Relaxed structures from a DFT study of the C vacancy at the threading edge (a-type) dislocation in SiC (P63mc)

They can include metastable forms and reference structures, such as a clean host or a free molecule. Learned potentials proposed many of the starting structures, and made any amorphous part.

The defect in the dipole's cell (C239Si240), relaxed in r2SCAN:
479
Lattice="13.9724 -16.1839 0.0157 16.7774 16.1839 -0.0009 0 0 10.0766" pbc="T T T"
Si 19.75 -5.732 0.017
Si 22.875 -5.721 0.014
Si 3.003 -3.273 0.006
Si 8.899 -3.327 0.01
Si 11.849 -3.2 0.009
Si 18.028 -3.056 0.01
Si 24.565 -3.049 0.015
Si 21.299 -2.879 0.022
Si 9.946 -0.522 0.006
Si 16.023 -0.398 0.008
Si 26.492 -0.41 0.018
Si 23.345 -0.3 0.042
Si 4.049 2.108 0.012
Si 7.66 2.101 0.024
Si 9.021 4.916 0.002
Si 21.191 5.2 0.007
Si 16.805 13.042 0.001
Si 13.74 13.075 -0.001
Si 4.798 -0.775 0.077
Si 7.105 -0.798 0.11
Si 19.135 -0.277 0.067
C 5.952 -3.476 1.849
C 14.838 -13.969 1.901
C 10.422 -11.254 1.889
C 13.49 -11.279 1.899
C 16.629 -11.314 1.909
C 8.997 -8.593 1.883
C 12.033 -8.608 1.893
C 15.113 -8.594 1.901
C 18.235 -8.561 1.908
C 21.335 -8.529 1.912
C 7.482 -6.008 1.876
C 10.499 -5.961 1.888
C 13.524 -5.909 1.896
C 16.611 -5.85 1.901
C 19.756 -5.708 1.916
C 22.881 -5.714 1.912
C 8.899 -3.357 1.886
C 3.015 -3.269 1.887
C 11.845 -3.225 1.896
C 14.875 -3.174 1.899
C 17.997 -3.066 1.905
C 24.604 -3.068 1.909
C 21.338 -2.817 1.919
C 7.277 -0.751 1.94
C 4.665 -0.689 1.925
C 1.827 -0.497 1.876
C 10.025 -0.541 1.885
C 12.963 -0.462 1.889
C 15.964 -0.411 1.892
C 26.523 -0.417 1.905
C 29.581 -0.448 1.9
C 23.447 -0.306 1.92
C 18.926 -0.191 1.874
C 4.111 2.094 1.897
C 7.523 2.063 1.906
C 10.8 2.216 1.894
C 28.502 2.246 1.896
C 13.911 2.288 1.884
C 25.483 2.308 1.889
C 16.898 2.373 1.872
C 19.784 2.538 1.868
C 22.596 2.507 1.86
C 5.826 4.818 1.895
C 8.99 4.892 1.902
C 12.12 4.974 1.892
C 15.183 5.021 1.881
C 24.194 5.032 1.875
C 18.182 5.085 1.871
C 21.188 5.14 1.871
C 10.471 7.686 1.895
C 13.572 7.694 1.888
C 16.621 7.705 1.881
C 19.652 7.69 1.876
C 22.725 7.65 1.876
C 21.197 10.214 1.874
C 18.174 10.326 1.882
C 12.053 10.391 1.89
C 15.138 10.371 1.886
C 16.811 13.028 1.887
C 13.756 13.059 1.89
Si 21.178 1.51 2.419
Si 13.198 -14.864 2.528
Si 11.913 -12.166 2.526
Si 15.015 -12.186 2.524
Si 10.496 -9.494 2.524
Si 13.561 -9.498 2.526
Si 16.671 -9.493 2.527
Si 19.793 -9.502 2.527
Si 8.998 -6.858 2.523
Si 5.946 -6.817 2.521
Si 12.024 -6.839 2.525
Si 15.09 -6.79 2.526
Si 18.213 -6.704 2.53
Si 21.32 -6.656 2.533
Si 4.443 -4.252 2.515
Si 7.45 -4.292 2.516
Si 10.414 -4.209 2.523
Si 13.404 -4.123 2.525
Si 16.498 -4.041 2.527
Si 26.124 -4.001 2.535
Si 22.929 -3.855 2.542
Si 19.706 -3.806 2.542
Si 5.965 -1.778 2.511
Si 8.716 -1.609 2.522
Si 3.181 -1.508 2.533
Si 11.564 -1.438 2.52
Si 14.55 -1.383 2.516
Si 17.648 -1.275 2.508
Si 24.885 -1.295 2.538
Si 27.99 -1.349 2.532
Si 5.733 0.959 2.468
Si 9.308 1.187 2.506
Si 2.367 1.252 2.506
Si 12.466 1.315 2.512
Si 15.511 1.367 2.508
Si 23.919 1.45 2.52
Si 26.908 1.351 2.529
Si 18.447 1.477 2.481
Si 4.215 3.912 2.501
Si 7.432 3.899 2.501
Si 10.61 4.021 2.51
Si 13.704 4.079 2.512
Si 16.728 4.134 2.507
Si 25.643 4.073 2.521
Si 22.655 4.231 2.512
Si 19.711 4.26 2.512
Si 8.933 6.732 2.516
Si 12.041 6.781 2.516
Si 15.112 6.797 2.515
Si 18.139 6.825 2.516
Si 24.233 6.766 2.519
Si 21.183 6.852 2.519
Si 19.662 9.413 2.519
Si 10.468 9.518 2.519
Si 13.585 9.482 2.518
Si 16.64 9.463 2.518
Si 15.25 12.144 2.519
Si 18.261 12.076 2.521
Si 17.053 14.803 2.517
Si 21.667 -0.903 2.653
C 5.95 -1.864 4.328
C 13.229 -14.867 4.428
C 11.927 -12.175 4.421
C 15.029 -12.189 4.425
C 10.499 -9.507 4.415
C 13.567 -9.505 4.422
C 16.675 -9.497 4.43
C 19.795 -9.517 4.436
C 8.998 -6.871 4.406
C 12.022 -6.853 4.417
C 5.944 -6.822 4.401
C 15.084 -6.798 4.427
C 18.212 -6.715 4.437
C 21.322 -6.674 4.44
C 4.437 -4.278 4.387
C 7.452 -4.322 4.392
C 10.41 -4.235 4.406
C 13.383 -4.137 4.42
C 16.479 -4.051 4.431
C 26.142 -4.002 4.437
C 8.746 -1.686 4.403
C 3.222 -1.528 4.408
C 11.529 -1.463 4.416
C 14.515 -1.402 4.414
C 28.025 -1.354 4.428
C 17.606 -1.304 4.409
C 24.893 -1.285 4.432
C 5.663 1.048 4.414
C 9.286 1.183 4.422
C 2.398 1.257 4.417
C 12.432 1.305 4.417
C 26.905 1.346 4.423
C 15.512 1.358 4.41
C 23.813 1.441 4.41
C 18.559 1.496 4.39
C 4.216 3.922 4.412
C 7.423 3.873 4.416
C 10.598 4.008 4.415
C 13.691 4.064 4.412
C 16.728 4.115 4.404
C 25.643 4.057 4.415
C 22.653 4.24 4.389
C 19.711 4.265 4.388
C 8.927 6.715 4.42
C 12.037 6.768 4.416
C 15.11 6.783 4.41
C 18.136 6.817 4.401
C 24.232 6.761 4.405
C 21.179 6.862 4.396
C 19.658 9.407 4.397
C 10.473 9.501 4.424
C 13.591 9.474 4.416
C 16.645 9.456 4.407
C 15.271 12.137 4.412
C 18.277 12.068 4.401
C 17.098 14.79 4.413
C 22.941 -3.891 4.453
C 19.71 -3.823 4.45
C 21.648 -1.08 4.497
Si 14.861 -13.973 5.048
Si 10.428 -11.268 5.046
Si 13.501 -11.288 5.045
Si 16.634 -11.318 5.041
Si 8.997 -8.602 5.043
Si 12.035 -8.619 5.044
Si 15.114 -8.6 5.045
Si 18.235 -8.572 5.047
Si 21.334 -8.542 5.049
Si 7.479 -6.024 5.042
Si 10.493 -5.978 5.044
Si 13.514 -5.919 5.045
Si 16.603 -5.856 5.048
Si 19.754 -5.725 5.048
Si 5.948 -3.519 5.046
Si 8.89 -3.412 5.048
Si 3.039 -3.282 5.035
Si 11.818 -3.241 5.043
Si 14.847 -3.182 5.044
Si 4.781 -0.704 5.002
Si 12.914 -0.477 5.047
Si 15.93 -0.416 5.041
Si 23.386 -0.318 5.047
Si 18.942 -0.214 5.044
Si 7.518 2.024 5.04
Si 4.107 2.109 5.022
Si 10.782 2.21 5.038
Si 28.513 2.237 5.049
Si 13.901 2.273 5.038
Si 25.441 2.293 5.05
Si 16.938 2.353 5.04
Si 22.453 2.526 5.042
Si 19.937 2.554 5.034
Si 5.824 4.807 5.031
Si 8.982 4.869 5.028
Si 12.112 4.959 5.033
Si 15.178 5.003 5.035
Si 24.194 5.026 5.041
Si 18.179 5.078 5.036
Si 21.186 5.155 5.031
Si 22.722 7.649 5.04
Si 10.471 7.669 5.034
Si 13.573 7.684 5.035
Si 16.621 7.699 5.036
Si 19.648 7.689 5.037
Si 21.193 10.203 5.039
Si 18.181 10.323 5.036
Si 12.061 10.387 5.038
Si 15.148 10.366 5.037
Si 16.84 13.022 5.037
Si 13.784 13.057 5.037
Si 22.892 -5.735 5.052
Si 17.982 -3.072 5.05
Si 24.617 -3.063 5.056
Si 21.369 -2.877 5.067
Si 7.256 -1.007 5.095
Si 9.964 -0.559 5.065
Si 1.901 -0.504 5.057
Si 29.633 -0.455 5.056
Si 26.551 -0.423 5.051
C 14.855 -13.97 6.942
C 10.43 -11.252 6.93
C 13.496 -11.276 6.934
C 16.626 -11.31 6.937
C 9.002 -8.578 6.923
C 12.034 -8.601 6.931
C 15.112 -8.592 6.938
C 18.235 -8.577 6.946
C 21.337 -8.544 6.948
C 7.483 -5.994 6.916
C 10.491 -5.946 6.925
C 13.517 -5.902 6.934
C 16.609 -5.854 6.944
C 5.949 -3.496 6.907
C 3.035 -3.279 6.904
C 8.867 -3.345 6.915
C 11.812 -3.22 6.927
C 14.857 -3.172 6.934
C 17.997 -3.079 6.947
C 5.125 -0.783 6.876
C 6.767 -0.805 6.89
C 2.027 -0.51 6.939
C 9.808 -0.546 6.942
C 12.875 -0.471 6.933
C 29.667 -0.454 6.943
C 15.918 -0.425 6.924
C 26.585 -0.423 6.941
C 18.952 -0.33 6.902
C 23.537 -0.338 6.925
C 4.106 2.113 6.926
C 7.596 2.092 6.936
C 10.816 2.228 6.933
C 28.524 2.242 6.936
C 13.907 2.282 6.927
C 16.912 2.341 6.917
C 25.496 2.295 6.93
C 22.612 2.547 6.904
C 19.786 2.562 6.899
C 5.835 4.798 6.933
C 9.006 4.902 6.924
C 12.127 4.981 6.925
C 15.187 5.018 6.922
C 18.179 5.103 6.914
C 24.202 5.056 6.918
C 21.188 5.177 6.901
C 10.475 7.685 6.93
C 13.576 7.698 6.926
C 16.622 7.717 6.919
C 19.649 7.712 6.912
C 22.725 7.676 6.914
C 21.194 10.226 6.912
C 18.18 10.337 6.915
C 12.053 10.397 6.932
C 15.146 10.381 6.924
C 16.84 13.032 6.92
C 13.772 13.064 6.927
C 19.75 -5.739 6.95
C 22.877 -5.727 6.955
C 24.589 -3.061 6.954
C 21.3 -2.87 6.972
Si 4.574 -2.492 7.546
Si 18.284 3.369 7.549
Si 13.345 -13.053 7.567
Si 16.517 -13.112 7.569
Si 11.983 -10.372 7.565
Si 15.078 -10.394 7.566
Si 18.229 -10.431 7.568
Si 8.961 -10.313 7.564
Si 7.49 -7.708 7.563
Si 10.519 -7.702 7.564
Si 13.563 -7.694 7.565
Si 16.659 -7.674 7.567
Si 19.777 -7.607 7.569
Si 22.879 -7.58 7.572
Si 5.955 -5.179 7.563
Si 8.961 -5.091 7.567
Si 11.965 -5.005 7.563
Si 15.02 -4.97 7.565
Si 18.129 -4.89 7.567
Si 24.485 -4.861 7.572
Si 21.306 -4.763 7.579
Si 7.337 -2.541 7.569
Si 10.245 -2.328 7.565
Si 13.256 -2.261 7.562
Si 16.329 -2.209 7.564
Si 26.245 -2.196 7.572
Si 19.508 -2.08 7.571
Si 23.06 -2.082 7.581
Si 3.75 0.341 7.567
Si 8.089 0.338 7.586
Si 0.55 0.443 7.561
Si 11.241 0.449 7.568
Si 14.308 0.5 7.563
Si 25.142 0.528 7.571
Si 28.194 0.473 7.571
Si 17.314 0.571 7.559
Si 22.329 0.844 7.564
Si 20.118 0.872 7.565
Si 5.844 2.929 7.57
Si 9.14 3.094 7.557
Si 12.303 3.187 7.557
Si 15.355 3.239 7.554
Si 27.057 3.167 7.564
Si 24.121 3.326 7.555
Si 21.201 3.49 7.575
Si 7.395 5.777 7.554
Si 10.533 5.863 7.554
Si 13.633 5.91 7.554
Si 16.659 5.964 7.555
Si 19.666 5.997 7.558
Si 22.718 5.965 7.561
Si 21.189 8.515 7.559
Si 12.027 8.596 7.555
Si 15.104 8.608 7.556
Si 18.144 8.594 7.556
Si 19.724 11.161 7.556
Si 13.632 11.284 7.556
Si 16.7 11.263 7.556
Si 18.416 13.901 7.556
Si 15.372 13.957 7.555
C 8.951 -10.307 9.445
C 7.492 -7.693 9.442
C 5.959 -5.149 9.434
C 8.978 -5.074 9.45
C 4.517 -2.479 9.428
C 7.395 -2.5 9.436
C 3.559 0.368 9.435
C 8.285 0.377 9.443
C 11.347 0.473 9.45
C 17.446 0.596 9.433
C 20.405 0.877 9.447
C 15.391 3.259 9.441
C 24.097 3.329 9.428
C 18.317 3.376 9.424
C 21.205 3.533 9.429
C 13.646 5.922 9.45
C 16.671 5.971 9.441
C 19.669 6.013 9.434
C 22.723 5.98 9.435
C 21.195 8.525 9.439
C 15.103 8.616 9.448
C 18.141 8.601 9.443
C 19.711 11.166 9.445
C 16.685 11.272 9.449
C 18.367 13.912 9.446
C 14.426 -15.728 9.46
C 16.488 -13.103 9.473
C 13.31 -13.043 9.463
C 11.971 -10.363 9.457
C 15.068 -10.387 9.467
C 18.229 -10.433 9.475
C 10.521 -7.693 9.452
C 13.565 -7.683 9.462
C 16.663 -7.668 9.469
C 19.776 -7.597 9.477
C 22.88 -7.574 9.478
C 11.981 -4.988 9.458
C 15.037 -4.956 9.463
C 18.142 -4.878 9.47
C 24.474 -4.855 9.473
C 21.306 -4.758 9.488
C 10.295 -2.303 9.454
C 13.306 -2.243 9.459
C 16.378 -2.192 9.464
C 26.201 -2.188 9.471
C 19.56 -2.065 9.483
C 23.016 -2.08 9.483
C 14.395 0.521 9.453
C 25.023 0.549 9.468
C 28.116 0.485 9.464
C 22.042 0.857 9.453
C 5.848 2.887 9.467
C 9.172 3.11 9.465
C 12.341 3.205 9.455
C 27.025 3.181 9.453
C 7.397 5.779 9.462
C 10.544 5.875 9.459
C 12.026 8.605 9.455
C 13.616 11.292 9.452
C 15.326 13.966 9.45
Si 14.808 -13.965 10.087
Si 13.478 -11.268 10.085
Si 16.611 -11.305 10.088
Si 10.414 -11.241 10.082
Si 8.997 -8.57 10.081
Si 12.032 -8.591 10.083
Si 15.11 -8.583 10.084
Si 18.234 -8.57 10.086
Si 21.336 -8.534 10.09
Si 7.484 -5.973 10.081
Si 10.501 -5.937 10.082
Si 13.529 -5.889 10.083
Si 16.62 -5.841 10.083
Si 5.949 -3.433 10.064
Si 14.893 -3.152 10.084
Si 1.897 -0.498 10.069
Si 12.964 -0.451 10.081
Si 29.586 -0.444 10.09
Si 10.867 2.241 10.079
Si 13.956 2.297 10.073
Si 25.456 2.31 10.082
Si 28.48 2.25 10.085
Si 16.955 2.355 10.065
Si 22.574 2.541 10.066
Si 19.833 2.555 10.066
Si 5.835 4.797 10.072
Si 12.146 4.993 10.074
Si 15.204 5.032 10.071
Si 18.199 5.108 10.072
Si 24.188 5.057 10.076
Si 10.48 7.695 10.074
Si 13.579 7.709 10.073
Si 16.626 7.722 10.074
Si 19.653 7.724 10.077
Si 22.729 7.686 10.078
Si 21.199 10.245 10.078
Si 18.17 10.341 10.077
Si 12.045 10.407 10.074
Si 15.135 10.389 10.075

The defect in the dipole's cell (C239Si240, charge +1, net moment 1 μB), relaxed in r2SCAN:
479
Lattice="13.9724 -16.1839 0.0157 16.7774 16.1839 -0.0009 0 0 10.0766" pbc="T T T"
Si 21.333 -8.536 0.014
Si 19.732 -5.748 0.012
Si 22.86 -5.71 0.017
Si 2.997 -3.274 0.004
Si 8.892 -3.322 0.009
Si 11.84 -3.198 0.009
Si 14.878 -3.159 0.01
Si 17.998 -3.078 0.011
Si 21.251 -2.882 0.013
Si 9.945 -0.519 0.007
Si 12.965 -0.454 0.009
Si 16.021 -0.413 0.015
Si 19.14 -0.302 0.036
Si 4.057 2.105 0.011
Si 7.668 2.101 0.025
Si 10.876 2.242 0.006
Si 13.966 2.293 0.005
Si 9.026 4.917 0.004
Si 12.151 4.995 0.002
Si 4.794 -0.777 0.076
Si 7.1 -0.795 0.109
C 5.945 -3.477 1.847
C 23.703 -0.146 1.805
C 14.85 -13.97 1.896
C 13.5 -11.276 1.893
C 16.634 -11.321 1.906
C 10.444 -11.23 1.88
C 9 -8.582 1.878
C 12.038 -8.599 1.889
C 15.111 -8.599 1.899
C 18.228 -8.576 1.907
C 21.332 -8.528 1.913
C 7.476 -6.004 1.873
C 10.494 -5.953 1.886
C 13.518 -5.908 1.896
C 16.595 -5.866 1.902
C 19.728 -5.739 1.911
C 22.851 -5.68 1.917
C 3.006 -3.273 1.885
C 8.89 -3.349 1.886
C 11.837 -3.221 1.897
C 14.861 -3.178 1.901
C 17.958 -3.097 1.907
C 24.571 -3.04 1.905
C 21.211 -2.81 1.914
C 4.66 -0.693 1.924
C 7.267 -0.742 1.942
C 1.828 -0.498 1.872
C 10.026 -0.536 1.887
C 12.974 -0.463 1.894
C 15.99 -0.423 1.903
C 26.557 -0.397 1.889
C 29.591 -0.444 1.892
C 19.03 -0.306 1.92
C 4.122 2.088 1.895
C 7.537 2.066 1.907
C 10.813 2.219 1.898
C 13.931 2.282 1.893
C 16.939 2.335 1.887
C 28.526 2.257 1.885
C 25.545 2.364 1.868
C 19.823 2.505 1.871
C 22.646 2.541 1.853
C 5.832 4.814 1.895
C 8.995 4.895 1.905
C 12.127 4.978 1.896
C 15.197 5.008 1.888
C 18.193 5.069 1.874
C 21.191 5.139 1.866
C 24.208 5.05 1.866
C 10.463 7.7 1.898
C 13.571 7.695 1.889
C 16.62 7.698 1.882
C 19.648 7.686 1.874
C 22.722 7.653 1.872
C 21.189 10.213 1.871
C 18.166 10.323 1.88
C 12.038 10.402 1.888
C 15.129 10.371 1.884
C 16.801 13.027 1.885
C 13.742 13.065 1.886
Si 21.263 1.52 2.388
Si 13.218 -14.86 2.52
Si 11.928 -12.154 2.517
Si 15.023 -12.187 2.52
Si 10.504 -9.476 2.518
Si 13.562 -9.496 2.523
Si 16.667 -9.504 2.526
Si 19.791 -9.509 2.528
Si 5.941 -6.812 2.518
Si 8.995 -6.849 2.52
Si 12.019 -6.833 2.524
Si 15.075 -6.8 2.527
Si 18.189 -6.732 2.532
Si 21.304 -6.66 2.534
Si 4.436 -4.253 2.513
Si 7.444 -4.288 2.515
Si 10.404 -4.201 2.523
Si 13.388 -4.123 2.527
Si 16.462 -4.066 2.531
Si 26.101 -3.992 2.531
Si 19.632 -3.885 2.544
Si 22.868 -3.796 2.548
Si 5.959 -1.781 2.51
Si 8.711 -1.599 2.524
Si 3.179 -1.513 2.53
Si 11.564 -1.435 2.524
Si 14.553 -1.39 2.528
Si 17.614 -1.324 2.54
Si 24.924 -1.282 2.521
Si 28.009 -1.346 2.522
Si 5.757 0.947 2.465
Si 2.38 1.249 2.502
Si 9.32 1.194 2.508
Si 12.477 1.314 2.52
Si 15.528 1.357 2.525
Si 26.944 1.373 2.512
Si 18.494 1.453 2.522
Si 24.007 1.535 2.492
Si 4.222 3.906 2.499
Si 7.439 3.899 2.502
Si 10.616 4.024 2.514
Si 13.711 4.076 2.519
Si 16.744 4.115 2.518
Si 25.674 4.114 2.508
Si 19.724 4.247 2.512
Si 22.671 4.263 2.507
Si 8.931 6.735 2.518
Si 12.037 6.788 2.519
Si 15.112 6.791 2.518
Si 18.14 6.817 2.516
Si 24.237 6.783 2.513
Si 21.18 6.855 2.516
Si 19.655 9.412 2.517
Si 10.448 9.539 2.519
Si 13.574 9.486 2.517
Si 16.633 9.459 2.518
Si 15.239 12.143 2.516
Si 18.253 12.073 2.518
Si 17.058 14.801 2.512
Si 20.75 -0.955 2.651
C 5.946 -1.867 4.327
C 13.24 -14.865 4.42
C 11.934 -12.167 4.413
C 15.033 -12.192 4.421
C 10.501 -9.495 4.409
C 13.564 -9.506 4.419
C 16.668 -9.509 4.428
C 19.791 -9.522 4.437
C 8.993 -6.864 4.403
C 5.938 -6.819 4.397
C 12.013 -6.849 4.414
C 15.069 -6.808 4.426
C 18.185 -6.747 4.438
C 21.302 -6.675 4.441
C 4.429 -4.279 4.385
C 7.445 -4.318 4.39
C 10.4 -4.229 4.405
C 13.367 -4.139 4.421
C 16.446 -4.07 4.434
C 26.109 -3.987 4.434
C 8.739 -1.676 4.404
C 3.219 -1.533 4.405
C 11.528 -1.46 4.419
C 14.519 -1.406 4.424
C 28.029 -1.352 4.418
C 17.617 -1.317 4.431
C 24.899 -1.276 4.41
C 5.68 1.041 4.413
C 9.294 1.189 4.424
C 2.406 1.254 4.413
C 12.441 1.304 4.423
C 15.524 1.344 4.421
C 18.593 1.438 4.411
C 26.923 1.362 4.409
C 23.856 1.491 4.383
C 4.222 3.917 4.41
C 7.428 3.873 4.417
C 10.602 4.011 4.418
C 13.694 4.061 4.418
C 16.739 4.092 4.414
C 25.657 4.083 4.403
C 19.719 4.252 4.388
C 22.661 4.256 4.382
C 8.924 6.718 4.421
C 12.029 6.777 4.419
C 15.107 6.777 4.414
C 18.134 6.808 4.402
C 24.232 6.772 4.399
C 21.176 6.862 4.393
C 19.65 9.404 4.396
C 10.445 9.532 4.424
C 13.576 9.48 4.416
C 16.636 9.452 4.406
C 15.257 12.138 4.409
C 18.267 12.065 4.398
C 17.098 14.788 4.408
C 19.628 -3.914 4.452
C 22.857 -3.803 4.452
C 20.849 -1.078 4.497
Si 14.873 -13.974 5.044
Si 13.509 -11.285 5.04
Si 16.636 -11.326 5.039
Si 10.443 -11.249 5.039
Si 8.998 -8.591 5.039
Si 12.035 -8.612 5.041
Si 15.109 -8.606 5.044
Si 18.223 -8.591 5.048
Si 7.474 -6.019 5.04
Si 10.486 -5.971 5.042
Si 13.504 -5.92 5.045
Si 5.941 -3.519 5.045
Si 8.881 -3.405 5.048
Si 3.032 -3.285 5.033
Si 11.808 -3.239 5.045
Si 14.828 -3.189 5.048
Si 4.776 -0.71 5
Si 26.585 -0.399 5.043
Si 23.531 -0.218 5.049
Si 7.527 2.026 5.041
Si 4.119 2.104 5.021
Si 10.789 2.212 5.042
Si 28.536 2.249 5.041
Si 13.909 2.268 5.046
Si 25.486 2.334 5.04
Si 19.922 2.543 5.037
Si 22.47 2.547 5.021
Si 5.828 4.803 5.032
Si 8.985 4.87 5.03
Si 12.112 4.963 5.037
Si 15.184 4.993 5.04
Si 24.203 5.044 5.035
Si 18.181 5.069 5.039
Si 21.187 5.159 5.03
Si 10.459 7.682 5.035
Si 13.567 7.685 5.037
Si 16.617 7.694 5.036
Si 19.644 7.688 5.036
Si 22.72 7.655 5.036
Si 21.187 10.204 5.037
Si 18.173 10.32 5.034
Si 12.043 10.397 5.037
Si 15.138 10.366 5.036
Si 16.832 13.021 5.034
Si 13.771 13.061 5.033
Si 21.329 -8.546 5.05
Si 16.583 -5.874 5.05
Si 19.714 -5.768 5.052
Si 22.85 -5.705 5.051
Si 17.939 -3.1 5.056
Si 24.578 -3.05 5.054
Si 21.174 -2.883 5.068
Si 7.245 -0.995 5.092
Si 9.962 -0.555 5.067
Si 1.903 -0.505 5.055
Si 12.916 -0.479 5.052
Si 29.643 -0.45 5.051
Si 15.95 -0.435 5.051
Si 19.081 -0.317 5.057
Si 16.96 2.319 5.052
C 14.862 -13.97 6.937
C 13.501 -11.274 6.929
C 16.629 -11.315 6.934
C 10.438 -11.241 6.922
C 9.002 -8.571 6.918
C 12.034 -8.596 6.927
C 15.109 -8.596 6.936
C 18.23 -8.587 6.947
C 21.333 -8.545 6.949
C 7.479 -5.991 6.913
C 10.486 -5.941 6.923
C 13.509 -5.903 6.934
C 16.597 -5.864 6.946
C 5.944 -3.496 6.906
C 3.028 -3.281 6.902
C 8.86 -3.341 6.914
C 11.804 -3.218 6.928
C 14.844 -3.178 6.938
C 24.568 -3.049 6.948
C 5.122 -0.784 6.874
C 6.763 -0.804 6.891
C 2.027 -0.512 6.936
C 9.807 -0.543 6.944
C 12.877 -0.472 6.938
C 29.669 -0.452 6.936
C 15.921 -0.434 6.939
C 26.589 -0.416 6.925
C 18.941 -0.344 6.929
C 23.527 -0.325 6.902
C 4.112 2.111 6.924
C 7.602 2.093 6.937
C 10.823 2.229 6.937
C 28.534 2.248 6.926
C 13.916 2.278 6.935
C 16.925 2.321 6.933
C 25.509 2.315 6.913
C 19.798 2.552 6.9
C 22.62 2.555 6.884
C 5.838 4.795 6.933
C 9.009 4.903 6.926
C 12.13 4.982 6.929
C 15.193 5.01 6.928
C 18.184 5.094 6.916
C 24.207 5.067 6.909
C 21.19 5.178 6.898
C 10.469 7.693 6.931
C 13.573 7.7 6.928
C 16.62 7.713 6.92
C 19.646 7.709 6.91
C 22.723 7.68 6.91
C 21.189 10.225 6.909
C 18.173 10.335 6.914
C 12.04 10.405 6.931
C 15.138 10.381 6.923
C 16.833 13.031 6.917
C 13.761 13.069 6.922
C 19.732 -5.754 6.954
C 22.858 -5.713 6.952
C 17.975 -3.094 6.953
C 21.252 -2.868 6.97
Si 4.568 -2.493 7.544
Si 22.327 0.863 7.549
Si 24.131 3.341 7.539
Si 16.525 -13.115 7.567
Si 13.357 -13.049 7.561
Si 11.993 -10.364 7.56
Si 15.083 -10.396 7.563
Si 18.231 -10.439 7.568
Si 8.968 -10.302 7.557
Si 7.488 -7.702 7.559
Si 10.52 -7.695 7.561
Si 13.563 -7.693 7.563
Si 16.654 -7.683 7.567
Si 19.769 -7.619 7.571
Si 22.87 -7.576 7.572
Si 5.949 -5.178 7.561
Si 8.955 -5.086 7.566
Si 11.959 -5.002 7.563
Si 15.01 -4.975 7.566
Si 18.112 -4.905 7.569
Si 24.47 -4.856 7.569
Si 21.281 -4.768 7.578
Si 7.33 -2.538 7.568
Si 10.238 -2.325 7.565
Si 13.247 -2.262 7.565
Si 16.314 -2.219 7.568
Si 26.236 -2.19 7.565
Si 19.474 -2.089 7.58
Si 23.028 -2.085 7.563
Si 3.752 0.34 7.565
Si 8.089 0.338 7.587
Si 0.556 0.445 7.557
Si 11.243 0.45 7.571
Si 14.312 0.494 7.569
Si 17.331 0.545 7.571
Si 28.208 0.483 7.563
Si 25.167 0.554 7.551
Si 20.117 0.856 7.564
Si 5.85 2.926 7.57
Si 9.146 3.094 7.56
Si 12.309 3.187 7.561
Si 15.365 3.229 7.562
Si 27.077 3.184 7.554
Si 18.29 3.36 7.553
Si 21.206 3.493 7.568
Si 7.397 5.775 7.556
Si 10.534 5.866 7.556
Si 13.636 5.909 7.558
Si 16.661 5.959 7.558
Si 19.666 5.997 7.558
Si 22.72 5.972 7.556
Si 21.186 8.517 7.556
Si 12.022 8.6 7.556
Si 15.101 8.607 7.556
Si 18.14 8.593 7.555
Si 19.718 11.16 7.554
Si 13.624 11.286 7.553
Si 16.694 11.262 7.554
Si 18.412 13.9 7.553
Si 15.368 13.959 7.551
C 8.96 -10.298 9.438
C 7.491 -7.69 9.438
C 10.522 -7.687 9.448
C 5.953 -5.149 9.432
C 8.973 -5.069 9.448
C 4.51 -2.48 9.426
C 7.388 -2.498 9.436
C 3.559 0.367 9.433
C 8.285 0.377 9.444
C 25.047 0.57 9.435
C 22.051 0.872 9.441
C 27.046 3.196 9.438
C 24.111 3.341 9.414
C 18.33 3.364 9.431
C 21.213 3.532 9.424
C 16.677 5.964 9.444
C 19.671 6.01 9.433
C 22.725 5.982 9.43
C 21.192 8.525 9.436
C 15.102 8.615 9.449
C 18.139 8.598 9.442
C 19.705 11.164 9.442
C 13.608 11.296 9.45
C 16.679 11.271 9.447
C 18.361 13.912 9.444
C 15.319 13.968 9.446
C 14.429 -15.726 9.455
C 16.495 -13.106 9.47
C 13.322 -13.039 9.456
C 11.981 -10.356 9.451
C 15.073 -10.388 9.464
C 18.232 -10.439 9.474
C 13.566 -7.682 9.46
C 16.66 -7.676 9.468
C 19.77 -7.606 9.477
C 22.873 -7.564 9.48
C 11.977 -4.985 9.458
C 15.03 -4.96 9.464
C 18.127 -4.891 9.471
C 21.285 -4.756 9.489
C 24.46 -4.843 9.471
C 10.289 -2.301 9.454
C 13.299 -2.244 9.461
C 16.365 -2.202 9.469
C 26.19 -2.178 9.465
C 19.528 -2.081 9.482
C 22.987 -2.066 9.477
C 11.352 0.473 9.454
C 14.405 0.514 9.461
C 28.125 0.493 9.453
C 17.466 0.572 9.468
C 20.418 0.865 9.451
C 5.855 2.885 9.467
C 9.18 3.111 9.468
C 12.352 3.204 9.461
C 15.408 3.248 9.452
C 7.4 5.779 9.463
C 10.548 5.88 9.463
C 13.653 5.921 9.454
C 12.024 8.61 9.456
Si 14.819 -13.964 10.082
Si 13.487 -11.264 10.08
Si 16.616 -11.309 10.086
Si 10.428 -11.225 10.073
Si 8.999 -8.56 10.076
Si 12.034 -8.584 10.079
Si 15.108 -8.587 10.083
Si 18.23 -8.581 10.086
Si 7.479 -5.968 10.079
Si 10.496 -5.931 10.081
Si 13.521 -5.89 10.083
Si 16.606 -5.854 10.084
Si 5.943 -3.433 10.062
Si 24.547 -3.037 10.084
Si 1.899 -0.499 10.066
Si 26.506 -0.399 10.077
Si 29.594 -0.442 10.082
Si 23.354 -0.281 10.079
Si 16.971 2.343 10.079
Si 25.484 2.334 10.061
Si 28.498 2.26 10.074
Si 19.847 2.547 10.063
Si 22.593 2.556 10.052
Si 5.839 4.793 10.072
Si 15.212 5.026 10.077
Si 18.204 5.102 10.073
Si 24.198 5.072 10.067
Si 21.195 5.203 10.078
Si 10.477 7.702 10.076
Si 13.579 7.71 10.075
Si 16.625 7.719 10.075
Si 19.651 7.724 10.075
Si 22.728 7.691 10.074
Si 21.194 10.246 10.075
Si 18.164 10.34 10.075
Si 12.036 10.413 10.071
Si 15.129 10.389 10.073
Si 16.8 13.042 10.074
Si 13.732 13.078 10.071
